Relaxed structures from a DFT study of interstitial H in SiGe (F-43m)

They can include metastable forms and reference structures, such as a clean host or a free molecule. Learned potentials proposed many of the starting structures, and made any amorphous part.

A periodic cell (Ge108HSi108, net moment 1 μB), relaxed in HSE06:
217
Lattice="-0.0001 0 -16.6403 16.6402 0 0.0001 0 -16.6402 0" pbc="T T T"
Ge 2.798 -13.883 -16.624
Ge 0.008 -11.099 -16.638
Ge 5.563 -11.118 -16.624
Ge 2.779 -8.328 -16.638
H 5.793 -14.113 -16.394
Si 6.703 -15.023 -15.484
Si 1.388 -15.256 -15.251
Si 12.485 -15.253 -15.254
Si 15.257 -12.481 -15.252
Si 1.377 -9.697 -15.251
Si 6.936 -9.708 -15.251
Si 12.489 -9.7 -15.253
Si 4.161 -6.937 -15.252
Si 9.709 -6.936 -15.253
Si 15.247 -6.927 -15.253
Si 1.38 -4.169 -15.253
Si 6.933 -4.165 -15.254
Si 12.471 -4.151 -15.257
Si 9.684 -1.364 -15.268
Si 15.256 -1.389 -15.253
Si 4.159 -12.479 -15.218
Si 9.743 -12.463 -15.241
Si 4.142 -1.424 -15.241
Ge 8.275 -16.595 -13.912
Ge 0.003 -13.868 -13.864
Ge 11.109 -13.863 -13.859
Ge 2.76 -11.08 -13.868
Ge 8.323 -11.095 -13.864
Ge 13.87 -11.093 -13.867
Ge 5.548 -8.323 -13.864
Ge 11.095 -8.321 -13.865
Ge 16.632 -8.312 -13.865
Ge 2.772 -5.55 -13.867
Ge 8.32 -5.55 -13.868
Ge 13.858 -5.538 -13.867
Ge 0.001 -2.775 -13.866
Ge 5.543 -2.789 -13.859
Ge 11.078 -2.758 -13.871
Ge 2.775 -0.003 -13.864
Ge 13.87 0.001 -13.867
Ge 5.512 -13.832 -13.767
Si 15.256 -15.254 -12.478
Si 9.684 -15.239 -12.503
Si 1.384 -12.475 -12.478
Si 12.49 -12.478 -12.472
Si 4.155 -9.704 -12.478
Si 9.709 -9.709 -12.478
Si 15.253 -9.704 -12.479
Si 1.384 -6.933 -12.479
Si 6.934 -6.936 -12.478
Si 12.478 -6.93 -12.481
Si 4.158 -4.17 -12.472
Si 9.701 -4.154 -12.486
Si 15.25 -4.158 -12.48
Si 1.389 -1.389 -12.478
Si 6.919 -1.364 -12.503
Si 12.474 -1.381 -12.486
Si 4.143 -15.266 -12.444
Si 6.946 -12.463 -12.444
Ge 11.078 -16.636 -11.109
Ge 2.76 -13.862 -11.079
Ge 8.328 -13.863 -11.078
Ge 13.873 -13.866 -11.089
Ge 5.542 -11.08 -11.08
Ge 11.097 -11.093 -11.09
Ge 16.638 -11.092 -11.09
Ge 2.772 -8.318 -11.09
Ge 8.322 -8.321 -11.092
Ge 13.866 -8.317 -11.093
Ge 5.546 -5.553 -11.089
Ge 11.091 -5.542 -11.096
Ge 16.637 -5.546 -11.093
Ge 2.773 -2.777 -11.09
Ge 8.316 -2.758 -11.109
Ge 13.862 -2.771 -11.096
Ge 0.001 -0.001 -11.092
Ge 5.543 -0.008 -11.078
Si 1.38 -15.254 -9.698
Si 6.933 -15.253 -9.702
Si 12.471 -15.25 -9.716
Si 4.159 -12.479 -9.701
Si 9.715 -12.478 -9.697
Si 15.257 -12.479 -9.701
Si 1.387 -9.707 -9.705
Si 6.934 -9.7 -9.698
Si 12.482 -9.704 -9.705
Si 4.159 -6.936 -9.701
Si 9.707 -6.93 -9.709
Si 15.253 -6.933 -9.706
Si 1.384 -4.162 -9.705
Si 6.93 -4.151 -9.716
Si 12.478 -4.158 -9.709
Si 4.158 -1.395 -9.697
Si 9.701 -1.381 -9.713
Si 15.25 -1.386 -9.709
Ge 0 -13.866 -8.312
Ge 5.547 -13.867 -8.316
Ge 11.098 -13.866 -8.314
Ge 2.773 -11.093 -8.316
Ge 8.32 -11.093 -8.317
Ge 13.869 -11.092 -8.318
Ge 0 -8.32 -8.318
Ge 5.546 -8.32 -8.312
Ge 11.094 -8.317 -8.321
Ge 2.772 -5.549 -8.318
Ge 8.32 -5.538 -8.329
Ge 13.866 -5.546 -8.321
Ge 5.546 -2.778 -8.314
Ge 11.091 -2.771 -8.325
Ge 16.637 -2.774 -8.321
Ge 2.772 0 -8.317
Ge 8.32 0.001 -8.317
Ge 13.858 0 -8.329
Si 4.161 -15.256 -6.93
Si 9.709 -15.254 -6.931
Si 15.247 -15.254 -6.94
Si 1.392 -12.482 -6.927
Si 6.935 -12.481 -6.93
Si 12.486 -12.479 -6.93
Si 4.161 -9.712 -6.927
Si 9.708 -9.704 -6.934
Si 15.257 -9.708 -6.93
Si 1.388 -6.937 -6.93
Si 6.934 -6.927 -6.94
Si 12.481 -6.933 -6.934
Si 4.159 -4.166 -6.931
Si 9.707 -4.158 -6.937
Si 15.253 -4.161 -6.934
Si 1.384 -1.388 -6.934
Si 6.934 -1.389 -6.931
Si 12.478 -1.386 -6.937
Ge 8.322 -8.312 -5.555
Ge 16.632 -0.002 -5.555
Ge 2.779 -13.869 -5.539
Ge 8.323 -13.868 -5.544
Ge 13.875 -13.866 -5.547
Ge 0.005 -11.095 -5.542
Ge 5.549 -11.099 -5.539
Ge 11.097 -11.092 -5.549
Ge 2.775 -8.325 -5.542
Ge 13.869 -8.32 -5.546
Ge 5.546 -5.555 -5.547
Ge 0 -5.549 -5.547
Ge 11.094 -5.546 -5.55
Ge 2.772 -2.776 -5.549
Ge 8.322 -2.775 -5.546
Ge 13.866 -2.774 -5.55
Ge 5.548 -0.003 -5.544
Ge 11.095 -0.001 -5.546
Si 1.377 -15.256 -4.17
Si 6.936 -15.256 -4.159
Si 12.489 -15.254 -4.167
Si 9.709 -12.475 -4.163
Si 15.261 -12.482 -4.155
Si 1.393 -9.713 -4.154
Si 6.936 -9.697 -4.17
Si 12.482 -9.707 -4.16
Si 4.161 -6.94 -4.155
Si 9.709 -6.933 -4.163
Si 15.257 -6.937 -4.159
Si 1.387 -4.162 -4.16
Si 6.934 -4.169 -4.167
Si 12.482 -4.162 -4.163
Si 4.155 -1.389 -4.163
Si 9.71 -1.389 -4.158
Si 15.253 -1.388 -4.162
Si 4.173 -12.493 -4.143
Ge 0.008 -13.869 -2.768
Ge 11.108 -13.862 -2.787
Ge 2.782 -11.102 -2.765
Ge 8.32 -11.08 -2.787
Ge 13.871 -11.093 -2.774
Ge 0.005 -8.325 -2.772
Ge 5.549 -8.328 -2.768
Ge 11.097 -8.318 -2.775
Ge 2.773 -5.551 -2.774
Ge 8.32 -5.55 -2.774
Ge 13.869 -5.549 -2.775
Ge 5.542 -2.788 -2.787
Ge 11.097 -2.777 -2.774
Ge 16.638 -2.776 -2.775
Ge 2.76 0.001 -2.787
Ge 8.323 -0.003 -2.772
Ge 13.87 0 -2.774
Ge 5.563 -13.883 -2.749
Si 4.159 -15.289 -1.388
Si 9.744 -15.266 -1.404
Si 15.257 -15.256 -1.385
Si 1.404 -12.493 -1.374
Si 6.969 -12.479 -1.388
Si 12.486 -12.479 -1.387
Si 4.173 -9.724 -1.374
Si 9.709 -9.704 -1.392
Si 15.261 -9.712 -1.385
Si 1.392 -6.94 -1.385
Si 6.936 -6.937 -1.386
Si 12.486 -6.936 -1.388
Si 4.159 -4.166 -1.388
Si 9.715 -4.17 -1.389
Si 15.257 -4.166 -1.388
Si 1.384 -1.389 -1.392
Si 6.946 -1.424 -1.404
Si 12.49 -1.395 -1.389
Ge 13.871 -13.867 0
Ge 8.42 -13.832 -0.035
Ge 11.108 -11.08 -0.005
Ge 8.323 -8.323 0.001
Ge 13.875 -8.32 -0.001
Ge 0 -5.555 -0.001
Ge 5.547 -5.551 0
Ge 11.099 -5.553 0
Ge 2.76 -2.788 -0.005
Ge 8.328 -2.789 -0.004
Ge 13.873 -2.778 0
Ge 5.512 -0.1 -0.035
Ge 0.003 -0.003 0.001
Ge 11.109 -0.008 -0.004

A periodic cell (Ge108HSi108, charge +1), relaxed in HSE06:
217
Lattice="-0.0001 0 -16.6403 16.6402 0 0.0001 0 -16.6402 0" pbc="T T T"
Ge 16.637 -11.091 -16.636
Ge 2.77 -8.317 -16.637
Si 1.385 -15.253 -15.255
Si 6.937 -15.257 -15.261
Si 12.491 -15.259 -15.265
Si 4.157 -12.478 -15.258
Si 9.708 -12.48 -15.256
Si 15.252 -12.479 -15.253
Si 1.385 -9.705 -15.252
Si 6.933 -9.705 -15.255
Si 12.481 -9.707 -15.254
Si 4.159 -6.932 -15.253
Si 9.709 -6.937 -15.256
Si 15.254 -6.934 -15.254
Si 1.387 -4.161 -15.254
Si 6.938 -4.171 -15.265
Si 12.483 -4.163 -15.256
Si 4.16 -1.388 -15.256
Si 9.714 -1.394 -15.263
Si 15.257 -1.389 -15.256
Ge -0.002 -13.868 -13.869
Ge 5.548 -13.868 -13.88
Ge 11.115 -13.864 -13.888
Ge 2.773 -11.093 -13.869
Ge 8.322 -11.09 -13.869
Ge 13.867 -11.092 -13.867
Ge -0.001 -8.319 -13.866
Ge 5.547 -8.319 -13.869
Ge 11.095 -8.322 -13.869
Ge 8.322 -5.552 -13.871
Ge 2.772 -5.547 -13.867
Ge 13.868 -5.548 -13.868
Ge 0.001 -2.775 -13.869
Ge 5.544 -2.795 -13.888
Ge 11.097 -2.777 -13.871
Ge 2.77 -0.002 -13.869
Ge 8.326 -0.007 -13.883
Ge 13.872 -0.002 -13.871
Si 9.744 -15.269 -12.518
Si 15.253 -15.254 -12.483
Si 4.16 -15.247 -12.493
Si 1.384 -12.478 -12.484
Si 6.926 -12.481 -12.493
Si 12.483 -12.48 -12.481
Si 4.158 -9.704 -12.484
Si 9.707 -9.706 -12.481
Si 15.253 -9.706 -12.482
Si 1.386 -6.933 -12.482
Si 6.934 -6.933 -12.483
Si 12.483 -6.937 -12.483
Si 4.16 -4.163 -12.481
Si 9.714 -4.17 -12.487
Si 15.257 -4.163 -12.483
Si 1.386 -1.387 -12.481
Si 6.949 -1.425 -12.518
Si 12.49 -1.394 -12.487
Ge 8.382 -13.844 -11.156
Ge 5.524 -0.062 -11.156
Ge 2.76 -13.879 -11.097
Ge 13.869 -13.867 -11.096
Ge 5.559 -11.081 -11.097
Ge 11.096 -11.09 -11.096
Ge 16.637 -11.093 -11.094
Ge 2.773 -8.317 -11.094
Ge 8.323 -8.316 -11.097
Ge 13.868 -8.321 -11.094
Ge 11.098 -5.552 -11.096
Ge 0.001 -5.548 -11.094
Ge 5.546 -5.549 -11.096
Ge 2.77 -2.776 -11.096
Ge 8.327 -2.789 -11.1
Ge 13.872 -2.778 -11.096
Ge 11.109 -0.007 -11.1
Ge 16.636 -0.003 -11.097
Si 7.155 -15.475 -9.928
Si 1.372 -15.252 -9.706
Si 12.487 -15.257 -9.71
Si 9.719 -12.481 -9.7
Si 15.25 -12.478 -9.707
Si 4.089 -12.41 -9.739
Si 1.363 -9.683 -9.712
Si 6.932 -9.692 -9.705
Si 12.481 -9.705 -9.706
Si 4.157 -6.93 -9.707
Si 9.709 -6.933 -9.707
Si 15.25 -6.93 -9.709
Si 1.385 -4.161 -9.707
Si 6.937 -4.167 -9.71
Si 12.491 -4.171 -9.712
Si 4.161 -1.399 -9.7
Si 9.745 -1.425 -9.722
Si 15.253 -1.389 -9.707
H 6.253 -14.573 -9.024
Ge 11.107 -13.868 -8.321
Ge 16.631 -13.864 -8.317
Ge 2.731 -11.051 -8.301
Ge 8.323 -11.081 -8.332
Ge 13.866 -11.091 -8.32
Ge 5.544 -8.311 -8.317
Ge 11.095 -8.319 -8.321
Ge 16.628 -8.308 -8.315
Ge 2.771 -5.546 -8.32
Ge 8.322 -5.549 -8.32
Ge 13.87 -5.55 -8.318
Ge -0.002 -2.775 -8.321
Ge 5.548 -2.787 -8.321
Ge 11.115 -2.795 -8.317
Ge 8.383 -0.063 -8.297
Ge 2.76 -0.003 -8.332
Ge 13.869 -0.003 -8.32
Ge 5.283 -13.603 -8.056
Si 4.089 -15.286 -6.863
Si 15.25 -15.254 -6.931
Si 9.719 -15.247 -6.934
Si 1.367 -12.474 -6.927
Si 12.484 -12.478 -6.931
Si 6.965 -12.41 -6.863
Si 4.153 -9.688 -6.927
Si 9.711 -9.704 -6.931
Si 15.247 -9.702 -6.931
Si 1.382 -6.927 -6.931
Si 6.934 -6.93 -6.931
Si 12.479 -6.932 -6.932
Si 4.157 -4.164 -6.931
Si 9.708 -4.163 -6.933
Si 15.252 -4.159 -6.932
Si 1.384 -1.391 -6.931
Si 6.926 -1.399 -6.934
Si 12.483 -1.388 -6.933
Ge 8.323 -13.879 -5.534
Ge 13.866 -13.867 -5.544
Ge 2.731 -13.848 -5.504
Ge 5.528 -11.051 -5.504
Ge 11.095 -11.093 -5.546
Ge 16.629 -11.085 -5.538
Ge 2.765 -8.309 -5.538
Ge 8.321 -8.317 -5.546
Ge 13.863 -8.317 -5.544
Ge 5.547 -5.546 -5.544
Ge 11.094 -5.547 -5.545
Ge 16.637 -5.543 -5.544
Ge 2.773 -2.775 -5.546
Ge 8.322 -2.776 -5.544
Ge 13.867 -2.774 -5.545
Ge 5.559 -0.003 -5.534
Ge 11.096 -0.002 -5.544
Ge 16.637 -0.001 -5.546
Si 12.481 -15.253 -4.158
Si 9.711 -12.478 -4.157
Si 15.247 -12.478 -4.155
Si 1.382 -9.703 -4.156
Si 12.479 -9.705 -4.158
Si 4.158 -6.927 -4.155
Si 9.708 -6.933 -4.159
Si 15.252 -6.932 -4.158
Si 1.385 -4.159 -4.158
Si 6.933 -4.161 -4.158
Si 12.481 -4.161 -4.16
Si 4.158 -1.391 -4.158
Si 9.707 -1.387 -4.159
Si 15.253 -1.389 -4.159
Si 1.363 -15.259 -4.136
Si 6.932 -15.252 -4.145
Si 4.153 -12.473 -4.141
Si 6.939 -9.683 -4.136
Ge 5.544 -13.864 -2.764
Ge 11.095 -13.868 -2.772
Ge 16.628 -13.862 -2.761
Ge 2.765 -11.085 -2.762
Ge 8.321 -11.093 -2.77
Ge 13.863 -11.091 -2.77
Ge 5.541 -8.308 -2.761
Ge 11.093 -8.319 -2.772
Ge 16.637 -8.317 -2.77
Ge 2.77 -5.543 -2.77
Ge 8.321 -5.548 -2.774
Ge 13.866 -5.546 -2.772
Ge -0.001 -2.773 -2.772
Ge 5.547 -2.775 -2.772
Ge 11.095 -2.775 -2.775
Ge 2.773 -0.001 -2.77
Ge 8.323 -0.003 -2.769
Ge 13.868 -0.001 -2.774
Si 4.158 -15.254 -1.383
Si 9.709 -15.254 -1.386
Si 15.25 -15.256 -1.383
Si 1.382 -12.478 -1.38
Si 6.934 -12.478 -1.383
Si 12.479 -12.479 -1.385
Si 4.158 -9.702 -1.38
Si 9.709 -9.707 -1.386
Si 15.252 -9.705 -1.385
Si 1.385 -6.932 -1.385
Si 6.935 -6.93 -1.383
Si 12.481 -6.934 -1.387
Si 4.159 -4.159 -1.385
Si 9.709 -4.163 -1.39
Si 15.254 -4.161 -1.387
Si 1.386 -1.389 -1.386
Si 6.934 -1.389 -1.386
Si 12.483 -1.389 -1.39
Ge 2.771 -13.867 0
Ge 8.323 -13.867 -0.002
Ge 13.87 -13.865 -0.003
Ge 5.547 -11.091 0
Ge 11.094 -11.092 0
Ge 8.321 -8.321 -0.001
Ge 13.866 -8.319 0.001
Ge -0.001 -5.546 0.001
Ge 5.545 -5.55 -0.003
Ge 11.095 -5.548 -0.001
Ge 2.772 -2.774 0
Ge 8.322 -2.778 -0.005
Ge 13.868 -2.775 -0.001
Ge 0.001 -0.001 -0.001
Ge 5.546 -0.003 -0.002
Ge 11.098 -0.002 -0.005

A periodic cell (Ge108HSi108, charge -1), relaxed in HSE06:
217
Lattice="-0.0001 0 -16.6403 16.6402 0 0.0001 0 -16.6402 0" pbc="T T T"
Ge 2.79 -13.864 -16.628
Ge 5.544 -11.111 -16.628
Ge 8.319 -8.322 -16.638
Ge 13.879 -8.328 -16.633
Ge 0.007 -5.559 -16.633
Ge 0.002 0.001 -16.638
H 0.172 -8.493 -16.468
Si 1.11 -9.43 -15.531
Si 12.474 -15.26 -15.254
Si 1.387 -15.249 -15.253
Si 6.924 -15.244 -15.251
Si 9.706 -12.48 -15.253
Si 6.929 -9.707 -15.253
Si 12.482 -9.707 -15.253
Si 9.708 -6.935 -15.253
Si 1.387 -4.162 -15.253
Si 6.94 -4.154 -15.254
Si 4.16 -1.386 -15.253
Si 9.701 -1.381 -15.252
Si 15.255 -1.388 -15.253
Si 15.247 -12.512 -15.245
Si 4.115 -12.436 -15.218
Si 4.192 -6.927 -15.245
Si 15.258 -6.939 -15.238
Si 12.472 -4.152 -15.249
Ge 2.635 -10.955 -14.005
Ge 2.773 -16.637 -13.867
Ge 8.313 -16.633 -13.869
Ge 11.094 -13.866 -13.866
Ge 5.528 -13.848 -13.879
Ge 8.317 -11.093 -13.867
Ge 13.875 -11.093 -13.868
Ge 11.095 -8.321 -13.864
Ge 2.772 -5.556 -13.868
Ge 8.319 -5.549 -13.866
Ge 13.86 -5.54 -13.878
Ge 0.001 -2.775 -13.864
Ge 5.546 -2.774 -13.866
Ge 11.086 -2.766 -13.867
Ge 13.869 0.001 -13.866
Ge 0.012 -13.864 -13.85
Ge 5.544 -8.332 -13.85
Ge 16.607 -8.287 -13.787
Si 9.704 -15.251 -12.48
Si 15.259 -15.255 -12.478
Si 4.157 -15.243 -12.483
Si 6.923 -12.478 -12.483
Si 12.485 -12.479 -12.482
Si 1.422 -12.436 -12.525
Si 4.115 -9.742 -12.525
Si 9.706 -9.708 -12.48
Si 6.934 -6.939 -12.478
Si 12.482 -6.928 -12.482
Si 4.158 -4.165 -12.482
Si 9.705 -4.16 -12.48
Si 15.248 -4.162 -12.482
Si 1.387 -1.386 -12.48
Si 6.931 -1.384 -12.48
Si 12.48 -1.385 -12.48
Si 15.247 -9.715 -12.448
Si 1.395 -6.927 -12.448
Ge 5.543 -16.634 -11.098
Ge 11.092 -16.638 -11.094
Ge 8.314 -13.863 -11.098
Ge 13.87 -13.868 -11.093
Ge 2.761 -13.848 -11.112
Ge 0.012 -11.111 -11.096
Ge 5.528 -11.081 -11.112
Ge 11.094 -11.094 -11.094
Ge 2.791 -8.332 -11.096
Ge 8.321 -8.321 -11.09
Ge 13.856 -8.32 -11.085
Ge 0 -5.536 -11.085
Ge 5.547 -5.55 -11.093
Ge 11.092 -5.548 -11.093
Ge 2.774 -2.774 -11.094
Ge 8.318 -2.772 -11.094
Ge 13.867 -2.772 -11.093
Ge 0.001 -0.001 -11.09
Si 6.931 -15.252 -9.709
Si 12.48 -15.253 -9.708
Si 1.39 -15.244 -9.716
Si 4.157 -12.478 -9.717
Si 9.704 -12.48 -9.709
Si 15.259 -12.482 -9.706
Si 1.387 -9.707 -9.712
Si 6.924 -9.71 -9.716
Si 12.474 -9.706 -9.7
Si 4.162 -6.939 -9.706
Si 9.707 -6.934 -9.705
Si 15.254 -6.934 -9.705
Si 1.386 -4.154 -9.701
Si 6.933 -4.16 -9.708
Si 12.48 -4.16 -9.707
Si 4.16 -1.384 -9.709
Si 9.706 -1.386 -9.707
Si 15.254 -1.387 -9.705
Ge 2.772 -16.633 -8.327
Ge 0.001 -13.87 -8.319
Ge 5.543 -13.863 -8.326
Ge 11.092 -13.866 -8.322
Ge 2.773 -11.093 -8.323
Ge 8.313 -11.092 -8.327
Ge 13.869 -11.094 -8.321
Ge 0.002 -8.322 -8.321
Ge 5.55 -8.321 -8.319
Ge 11.091 -8.32 -8.315
Ge 2.774 -5.549 -8.321
Ge 8.32 -5.546 -8.32
Ge 13.867 -5.547 -8.319
Ge -0.001 -2.771 -8.315
Ge 5.546 -2.772 -8.322
Ge 11.094 -2.774 -8.32
Ge 8.319 0.001 -8.322
Ge 13.866 0 -8.32
Si 4.16 -15.251 -6.936
Si 9.706 -15.253 -6.934
Si 15.254 -15.256 -6.933
Si 1.387 -12.48 -6.934
Si 6.931 -12.48 -6.936
Si 12.48 -12.48 -6.935
Si 4.16 -9.707 -6.934
Si 9.701 -9.708 -6.939
Si 15.255 -9.707 -6.932
Si 1.387 -6.935 -6.932
Si 6.935 -6.934 -6.933
Si 12.482 -6.934 -6.931
Si 4.16 -4.16 -6.935
Si 9.708 -4.161 -6.932
Si 15.254 -4.162 -6.931
Si 1.388 -1.381 -6.939
Si 6.933 -1.386 -6.934
Si 12.481 -1.388 -6.932
Ge 11.086 -11.094 -5.554
Ge 2.773 -2.766 -5.554
Ge 5.546 -16.638 -5.548
Ge 2.774 -13.866 -5.546
Ge 8.318 -13.866 -5.548
Ge 13.868 -13.867 -5.548
Ge 0.001 -11.096 -5.545
Ge 5.546 -11.094 -5.546
Ge 2.776 -8.321 -5.545
Ge 8.325 -8.32 -5.549
Ge 13.868 -8.321 -5.543
Ge 0.001 -5.548 -5.544
Ge 5.547 -5.548 -5.548
Ge 11.096 -5.547 -5.544
Ge 8.32 -2.774 -5.547
Ge 13.867 -2.776 -5.544
Ge -0.001 -0.005 -5.549
Ge 11.094 0 -5.547
Si 1.386 -15.26 -4.167
Si 6.933 -15.253 -4.16
Si 12.48 -15.253 -4.16
Si 4.158 -12.478 -4.155
Si 9.705 -12.48 -4.16
Si 15.248 -12.478 -4.159
Si 1.387 -9.707 -4.159
Si 6.94 -9.706 -4.166
Si 12.472 -9.711 -4.168
Si 4.158 -6.928 -4.159
Si 9.709 -6.934 -4.158
Si 15.262 -6.942 -4.153
Si 1.391 -4.152 -4.169
Si 6.933 -4.16 -4.16
Si 12.486 -4.165 -4.155
Si 4.16 -1.385 -4.16
Si 9.708 -1.388 -4.159
Si 15.254 -1.389 -4.158
Ge 0 -13.876 -2.784
Ge 5.547 -13.868 -2.77
Ge 11.092 -13.867 -2.773
Ge 2.772 -11.093 -2.765
Ge 8.319 -11.094 -2.771
Ge 13.86 -11.082 -2.78
Ge 0.008 -8.328 -2.761
Ge 5.556 -8.32 -2.784
Ge 11.097 -8.321 -2.772
Ge 13.874 -5.553 -2.767
Ge 2.762 -5.54 -2.78
Ge 8.321 -5.547 -2.773
Ge 0.001 -2.777 -2.772
Ge 5.547 -2.772 -2.773
Ge 11.096 -2.776 -2.773
Ge 2.774 0.001 -2.772
Ge 8.32 0 -2.774
Ge 13.867 -0.001 -2.773
Si 4.162 -15.255 -1.381
Si 9.707 -15.256 -1.387
Si 15.254 -15.255 -1.387
Si 1.395 -12.512 -1.393
Si 6.934 -12.482 -1.381
Si 12.482 -12.478 -1.392
Si 4.192 -9.715 -1.393
Si 9.708 -9.707 -1.385
Si 15.259 -9.722 -1.382
Si 1.402 -6.939 -1.382
Si 6.935 -6.934 -1.387
Si 12.487 -6.942 -1.378
Si 4.158 -4.162 -1.392
Si 9.709 -4.162 -1.386
Si 15.262 -4.167 -1.378
Si 1.387 -1.388 -1.386
Si 6.935 -1.387 -1.387
Si 12.482 -1.389 -1.386
Ge 8.321 -13.87 0.001
Ge 13.856 -13.876 0
Ge 16.607 -11.174 -0.033
Ge 11.095 -11.096 0.001
Ge 2.853 -8.287 -0.033
Ge 5.556 -5.536 0
Ge 11.097 -5.548 0.001
Ge 2.776 -2.775 0.001
Ge 8.325 -2.771 0
Ge 13.868 -2.777 0.001
Ge 5.55 -0.001 0.001
Ge 11.091 -0.005 0
